Relaxed surfaces of NZr2Au2 (R-3m)

Miller indices refer to the conventional cell with roughly a = 3.2 Å, c = 27.1 Å. A slab's termination, or an adsorbate's site, needn't be the most stable one. Unless it was free, the lattice is the bulk crystal's, which may come from another functional.

A (0001) slab (4 Au, 2 N and 4 Zr atoms), relaxed in r2SCAN:
10
Lattice="3.3525 0 0 -1.6763 2.9034 0 0 0 30.4138" pbc="T T F"
Au 0 0 7.533
Zr 1.676 0.968 9.607
N 0 1.936 10.831
Zr 0 0 12.036
Au 1.676 0.968 14.149
Au 0 1.936 16.265
Zr 0 0 18.378
N 1.676 0.968 19.583
Zr 0 1.936 20.807
Au 0 0 22.88
